Relaxed structures from a DFT study of self-trapped holes (a peroxide at charge +2) in amorphous InGaZnO4 of low density (5.24 g/cm³)

They can include metastable forms and reference structures, such as a clean host or a free molecule. Learned potentials proposed many of the starting structures, and made any amorphous part.

A periodic cell (24 Ga, 24 In, 96 O and 24 Zn atoms, charge +2), relaxed in r2SCAN:
168
Lattice="13.4899 0 0 0 13.4899 0 0 0 13.4899" pbc="T T T"
Ga 0.119 4.147 0.043
O 11.76 0.206 0.067
In 4.909 2.817 0.078
O 11.603 8.233 0.086
O 10.088 11.218 0.359
O 5.611 0.757 0.476
O 9.395 2.672 0.62
O 7.19 10.496 0.642
Zn 8.191 12.149 0.586
O 2.994 2.166 0.792
In 7.565 1.697 0.868
Ga 7.654 7.375 0.899
O 7.934 5.563 0.996
O 0.573 9.134 1.376
In 3.825 0.197 1.502
O 2.605 6.598 1.493
O 8.765 0.155 1.584
O 10.77 4.835 1.562
Zn 0.757 6.13 1.605
O 6.218 3.118 1.739
Ga 12.409 8.438 1.746
O 0.631 4.09 1.789
O 3.291 10.423 1.757
Zn 10.709 0.431 1.876
Zn 2.4 8.665 1.931
Ga 10.041 3.265 2.247
Ga 10.4 10.981 2.228
Ga 7.344 10.029 2.374
O 12.809 6.866 2.642
O 7.702 8.15 2.559
O 11.321 2.075 2.725
In 1.85 2.693 2.693
O 5.538 6.29 2.714
O 11.169 9.372 2.705
In 7.002 4.726 2.777
O 11.338 12.362 2.914
O 2.474 0.723 2.991
Ga 11.394 5.755 3.001
O 5.742 9.844 3.227
O 8.865 10.579 3.16
O 8.624 3.427 3.337
In 3.546 5.833 3.255
Ga 4.174 10.879 3.302
O 4.586 12.69 3.27
O 3.585 8 3.492
Ga 5.542 7.992 3.461
O 3.358 3.798 3.58
Zn 9.549 8.602 3.597
Ga 12.225 2.674 4.226
O 10.369 6.848 4.169
O 0.52 2.24 4.261
O 11.834 4.5 4.32
Ga 3.614 0.379 4.394
Zn 11.959 11.865 4.6
O 7.342 5.354 4.785
O 3.31 10.473 4.846
Zn 8.619 3.798 5.156
O 4.426 1.76 5.272
O 5.672 7.989 5.33
Zn 3.345 8.618 5.329
O 3.765 5.617 5.387
Ga 3.87 3.562 5.453
Zn 8.735 6.597 5.481
O 8.73 8.754 5.549
O 11.809 1.448 5.551
O 0.103 12.239 5.554
In 0.443 0.785 5.766
In 11.691 6.046 5.906
Zn 2.097 11.538 5.862
O 2.726 13.364 5.94
O 11.392 10.669 6.024
In 5.691 5.937 6.2
O 9.817 5.151 6.273
Ga 7.042 8.628 6.409
O 5.497 3.893 6.472
Ga 10.259 9.344 6.527
O 2.403 3.679 6.611
Zn 2.029 5.692 6.63
O 8.777 2.646 6.743
O 0.019 5.905 6.747
O 2.522 7.724 6.735
Zn 10.452 1.346 6.833
Zn 4.269 0.772 7.011
O 7.402 6.893 7.097
O 11.005 7.736 7.115
Zn 13.102 11.037 7.141
O 1.478 10.537 7.354
O 6.166 0.699 7.572
O 0.691 1.378 7.681
In 6.693 2.733 7.655
Ga 9.429 4.133 7.713
O 6.434 9.618 7.79
Ga 2.02 2.628 8.045
Ga 1.798 8.873 7.952
O 10.259 0.058 8.196
O 9.685 9.975 8.222
Zn 10.575 11.737 8.387
O 11.273 2.52 8.458
O 11.123 4.007 8.48
Zn 0.005 6.528 8.542
O 5.102 6.633 8.53
O 3.509 1.66 8.551
O 7.926 4.416 8.672
O 2.017 5.76 8.717
O 0.253 8.416 8.82
Zn 10.52 8.057 8.945
O 12.348 11.223 8.891
Zn 5.059 8.867 8.967
Ga 6.88 0.061 9.134
Zn 13.148 1.865 9.205
In 7.1 6.404 9.195
Ga 3.466 6.655 9.334
In 7.913 9.716 9.349
O 3.156 8.589 9.375
O 7.686 11.939 9.483
O 1.163 3.09 9.616
O 5.837 3.084 9.591
O 8.782 7.579 9.632
O 8.113 1.374 9.692
In 10.195 1.152 10.016
Ga 4.568 1.847 10.025
In 12.833 9.787 10.218
O 5.413 0.199 10.301
O 12.926 5.671 10.277
Zn 11.28 4.537 10.372
O 6.371 8.606 10.372
In 7.704 3.262 10.627
In 1.409 4.879 10.6
O 12.191 1.149 10.676
O 11.189 8.459 10.72
O 9.867 3.189 11.015
O 7.534 5.495 11.111
O 2.961 6.37 11.147
Ga 8.46 12.099 11.147
Zn 2.228 8.362 11.204
O 10.152 12.777 11.182
Zn 9.01 6.842 11.435
O 8.584 10.251 11.389
O 0.38 8.554 11.595
O 3.883 2.102 11.71
O 10.595 5.767 11.818
In 12.385 7.042 11.957
O 12.144 10.757 12.138
O 5.238 10.859 12.092
O 1.623 10.941 12.234
In 5.448 12.954 12.235
In 6.678 9.336 12.346
Ga 12.573 1.406 12.426
O 1.533 3.826 12.388
Zn 1.546 12.735 12.431
O 7.539 12.987 12.421
O 0.911 0.963 12.502
Ga 2.273 2.187 12.542
In 10.261 9.429 12.521
O 6.895 3.033 12.574
Ga 11.191 12.249 12.627
O 12.225 3.159 12.872
In 6.629 5.168 12.916
O 8.611 8.069 12.943
O 3.164 8.583 12.888
In 10.285 4.096 12.998
Zn 0.27 9.853 13.113
O 4.643 4.852 13.21
In 3.836 6.702 13.214
In 3.501 10.598 13.188
O 3.44 12.786 13.167
O 0.022 5.939 13.272
O 6.021 7.467 13.372

A periodic cell (24 Ga, 24 In, 96 O and 24 Zn atoms, charge +2), relaxed in HSE06:
168
Lattice="13.4899 0 0 0 13.4899 0 0 0 13.4899" pbc="T T T"
Ga 0.116 4.137 0.029
O 11.783 0.192 0.067
In 4.917 2.84 0.062
O 11.605 8.241 0.076
O 10.095 11.22 0.372
O 5.617 0.783 0.464
O 9.373 2.697 0.607
Zn 8.196 12.163 0.59
O 7.217 10.492 0.656
O 3.012 2.19 0.784
In 7.557 1.719 0.889
Ga 7.66 7.389 0.88
O 7.907 5.577 0.978
O 0.555 9.142 1.379
In 3.849 0.233 1.501
O 2.609 6.593 1.496
O 8.758 0.181 1.584
O 10.76 4.833 1.566
Zn 0.757 6.114 1.587
O 6.207 3.128 1.737
Ga 12.401 8.43 1.742
O 0.646 4.073 1.766
O 3.286 10.415 1.769
Zn 10.715 0.417 1.89
Zn 2.378 8.67 1.939
Ga 10.031 3.263 2.232
Ga 10.394 10.972 2.236
Ga 7.355 10.017 2.382
O 7.746 8.153 2.536
O 12.809 6.858 2.623
O 11.297 2.075 2.735
In 1.847 2.697 2.699
In 7.008 4.737 2.744
O 5.536 6.299 2.735
O 11.158 9.359 2.695
O 11.34 12.342 2.923
O 2.512 0.753 2.984
Ga 11.408 5.743 3
In 3.548 5.829 3.248
O 5.736 9.834 3.201
O 8.861 10.593 3.171
O 8.608 3.419 3.31
Ga 4.178 10.888 3.297
O 4.589 12.697 3.256
O 3.561 7.987 3.5
Ga 5.501 8.001 3.466
O 3.328 3.813 3.592
Zn 9.548 8.583 3.586
O 0.504 2.207 4.243
Ga 12.217 2.669 4.221
O 10.397 6.835 4.177
O 11.853 4.495 4.318
Ga 3.636 0.39 4.392
Zn 11.973 11.834 4.606
O 7.364 5.349 4.744
O 3.313 10.476 4.835
Zn 8.607 3.776 5.132
O 4.432 1.771 5.278
O 5.693 7.985 5.318
Zn 3.301 8.626 5.322
O 3.789 5.617 5.373
Ga 3.872 3.567 5.456
Zn 8.755 6.584 5.476
O 11.8 1.46 5.558
O 8.736 8.732 5.555
O 0.107 12.248 5.564
In 0.407 0.786 5.767
In 11.69 6.038 5.902
Zn 2.119 11.545 5.879
O 2.769 13.353 5.933
O 11.401 10.643 6.031
In 5.728 5.92 6.105
O 9.824 5.126 6.261
Ga 7.049 8.61 6.412
O 5.516 3.901 6.464
Ga 10.26 9.327 6.532
O 2.418 3.694 6.619
Zn 2.028 5.7 6.644
O 8.758 2.634 6.726
O 0.002 5.904 6.749
O 2.497 7.731 6.734
Zn 10.429 1.325 6.83
Zn 4.277 0.752 7.015
O 7.38 6.858 7.075
O 10.989 7.716 7.12
Zn 13.119 11.021 7.15
O 1.496 10.532 7.357
O 6.177 0.704 7.59
O 0.71 1.375 7.664
In 6.682 2.732 7.652
Ga 9.426 4.108 7.691
O 6.448 9.596 7.788
Ga 2.031 2.627 8.036
Ga 1.805 8.873 7.971
O 10.258 0.048 8.203
O 9.667 9.965 8.217
Zn 10.578 11.723 8.373
O 3.52 1.668 8.549
O 11.271 2.521 8.46
O 11.102 3.966 8.481
Zn 0.008 6.543 8.539
O 5.116 6.675 8.632
O 7.937 4.388 8.663
O 2.029 5.777 8.733
O 0.246 8.43 8.817
Zn 10.472 8.056 8.946
O 12.344 11.204 8.894
Zn 5.073 8.852 8.994
Ga 6.885 0.069 9.152
Zn 13.164 1.859 9.197
In 7.111 6.349 9.159
Ga 3.466 6.665 9.381
O 3.144 8.591 9.39
In 7.9 9.737 9.357
O 7.689 11.948 9.494
O 1.164 3.105 9.588
O 5.858 3.063 9.589
O 8.732 7.576 9.618
O 8.128 1.361 9.724
In 10.208 1.145 10.015
Ga 4.572 1.846 10.026
In 12.803 9.768 10.216
O 5.413 0.201 10.316
O 12.924 5.673 10.276
Zn 11.274 4.54 10.362
O 6.369 8.726 10.412
In 7.713 3.245 10.634
In 1.398 4.879 10.586
O 12.196 1.161 10.674
O 11.173 8.443 10.717
O 9.868 3.185 11.015
O 7.531 5.486 11.09
O 2.933 6.367 11.174
Zn 2.215 8.373 11.225
Ga 8.47 12.105 11.152
O 10.149 12.804 11.209
Zn 9 6.843 11.421
O 8.614 10.266 11.392
O 0.359 8.556 11.59
O 3.882 2.131 11.701
O 10.589 5.758 11.815
In 12.374 7.038 11.958
O 12.121 10.753 12.128
O 5.228 10.881 12.163
In 5.448 12.957 12.246
O 1.626 10.947 12.269
Ga 12.583 1.394 12.423
O 1.511 3.82 12.361
In 6.681 9.374 12.368
Zn 1.574 12.746 12.447
O 7.528 12.967 12.422
O 0.924 0.974 12.493
Ga 2.28 2.2 12.544
In 10.26 9.431 12.523
O 6.89 3.058 12.571
Ga 11.186 12.246 12.636
O 12.222 3.139 12.887
In 6.629 5.19 12.887
O 8.622 8.071 12.929
O 3.168 8.586 12.898
In 10.301 4.085 12.987
Zn 0.252 9.857 13.108
O 4.657 4.878 13.211
In 3.835 6.714 13.219
In 3.488 10.602 13.214
O 3.449 12.797 13.195
O 13.481 5.924 13.27
O 6.029 7.487 13.365

A periodic cell (24 Ga, 24 In, 96 O and 24 Zn atoms, charge +1, net moment 1 μB), relaxed in HSE06:
168
Lattice="13.4899 0 0 0 13.4899 0 0 0 13.4899" pbc="T T T"
Ga 0.125 4.139 0.046
In 4.927 2.837 0.069
O 11.645 8.302 0.065
O 10.128 11.228 0.35
O 5.628 0.773 0.48
Zn 8.24 12.165 0.545
O 9.392 2.696 0.614
O 7.244 10.511 0.663
O 3.026 2.178 0.795
In 7.58 1.713 0.879
Ga 7.647 7.395 0.868
O 7.923 5.584 0.962
O 0.557 9.137 1.365
In 3.859 0.221 1.519
O 2.618 6.579 1.512
O 8.794 0.176 1.553
O 10.782 4.812 1.617
Zn 0.765 6.099 1.635
O 6.232 3.118 1.727
Zn 10.757 0.4 1.846
O 0.662 4.061 1.785
Ga 12.411 8.422 1.754
O 3.269 10.429 1.809
Zn 2.382 8.662 1.929
Ga 10.41 10.953 2.217
Ga 10.054 3.231 2.251
Ga 7.367 10.036 2.388
O 7.699 8.154 2.533
O 11.328 2.043 2.735
In 1.86 2.689 2.714
In 7.058 4.713 2.736
O 5.565 6.266 2.735
O 12.81 6.859 2.651
O 11.15 9.336 2.702
O 11.355 12.327 2.911
O 2.509 0.738 2.989
Ga 11.427 5.724 3.055
O 5.751 9.843 3.206
O 8.88 10.589 3.165
O 8.623 3.368 3.317
In 3.576 5.822 3.252
Ga 4.187 10.874 3.327
O 4.584 12.69 3.289
Ga 5.562 7.988 3.436
O 3.61 7.988 3.482
O 3.344 3.8 3.602
Zn 9.545 8.547 3.608
O 0.522 2.168 4.249
Ga 12.241 2.641 4.23
O 10.363 6.787 4.181
O 11.937 4.475 4.341
Ga 3.611 0.373 4.413
Zn 11.933 11.856 4.629
O 7.405 5.307 4.721
O 3.359 10.456 4.882
Zn 8.642 3.698 5.163
O 4.404 1.752 5.297
O 5.71 7.955 5.298
Zn 3.384 8.583 5.33
O 3.817 5.604 5.37
Ga 3.881 3.565 5.475
Zn 8.836 6.469 5.52
O 8.731 8.713 5.521
O 11.802 1.412 5.556
O 0.103 12.214 5.562
In 0.439 0.749 5.773
Zn 2.14 11.508 5.903
O 2.706 13.355 5.947
In 5.785 5.868 6.019
In 11.69 5.938 6.017
O 11.333 10.707 6.095
O 9.881 4.901 6.226
Ga 7.074 8.568 6.398
O 5.53 3.875 6.471
Ga 10.227 9.299 6.543
O 2.437 3.686 6.644
O 8.709 2.539 6.688
Zn 2.041 5.686 6.697
O 2.516 7.7 6.718
Zn 10.39 1.527 6.788
O 0.026 5.814 6.819
Zn 4.248 0.799 7.045
O 7.423 6.797 7.027
O 10.98 7.708 7.024
Zn 13.144 10.986 7.132
O 1.502 10.482 7.365
O 6.134 0.705 7.605
O 0.574 1.485 7.636
In 6.784 2.718 7.615
O 6.456 9.538 7.771
Ga 9.755 4.103 7.904
Ga 1.8 8.807 7.971
Ga 1.97 2.633 8.056
O 9.552 10.018 8.116
O 10.24 13.455 8.081
Zn 10.595 11.593 8.213
O 10.924 2.657 8.424
O 3.436 1.642 8.593
O 8.032 4.282 8.637
Zn 13.43 6.448 8.61
O 10.752 5.471 8.708
O 5.182 6.687 8.714
O 2.094 5.765 8.772
O 0.21 8.364 8.756
Zn 10.449 7.412 8.894
O 12.33 11.201 8.86
Zn 12.904 2.214 9.011
Zn 5.095 8.83 9
In 7.183 6.211 9.08
Ga 6.841 0.063 9.156
Ga 3.52 6.655 9.425
O 3.141 8.57 9.396
In 7.924 9.703 9.353
O 7.709 11.975 9.448
O 1.055 3.19 9.544
O 5.863 3.045 9.552
O 8.641 7.599 9.612
O 8.139 1.336 9.69
In 10.193 1.314 10.05
Ga 4.562 1.859 10.016
In 12.69 9.654 10.117
O 5.391 0.208 10.333
Zn 11.195 4.675 10.351
O 13.004 5.663 10.4
O 6.33 8.901 10.451
O 12.186 1.302 10.576
In 7.699 3.252 10.61
In 1.447 4.886 10.625
O 11.125 8.316 10.66
O 9.845 3.252 11.057
O 7.533 5.468 11.079
Ga 8.497 12.145 11.096
O 2.975 6.379 11.219
Zn 2.214 8.373 11.24
O 10.156 12.899 11.164
Zn 8.988 6.856 11.41
O 8.658 10.313 11.373
O 0.345 8.561 11.537
O 3.887 2.164 11.698
O 10.568 5.811 11.932
In 12.384 7.029 11.987
O 12.068 10.73 12.024
Ga 12.59 1.424 12.339
O 5.201 10.91 12.251
O 1.589 10.959 12.328
In 5.446 12.964 12.264
O 0.923 0.99 12.443
O 1.536 3.82 12.393
In 6.685 9.425 12.39
O 7.536 12.967 12.389
In 10.267 9.419 12.467
Zn 1.546 12.756 12.456
Ga 2.291 2.192 12.559
O 6.89 3.039 12.558
Ga 11.186 12.246 12.566
O 12.231 3.131 12.924
In 6.642 5.173 12.88
O 8.604 8.1 12.923
O 3.135 8.595 12.94
In 10.324 4.11 13.029
Zn 0.196 9.827 13.068
O 4.676 4.88 13.238
In 3.861 6.729 13.242
O 3.424 12.826 13.205
O 13.472 5.928 13.334
In 3.446 10.619 13.253
O 6.017 7.501 13.367
O 11.817 0.188 13.474
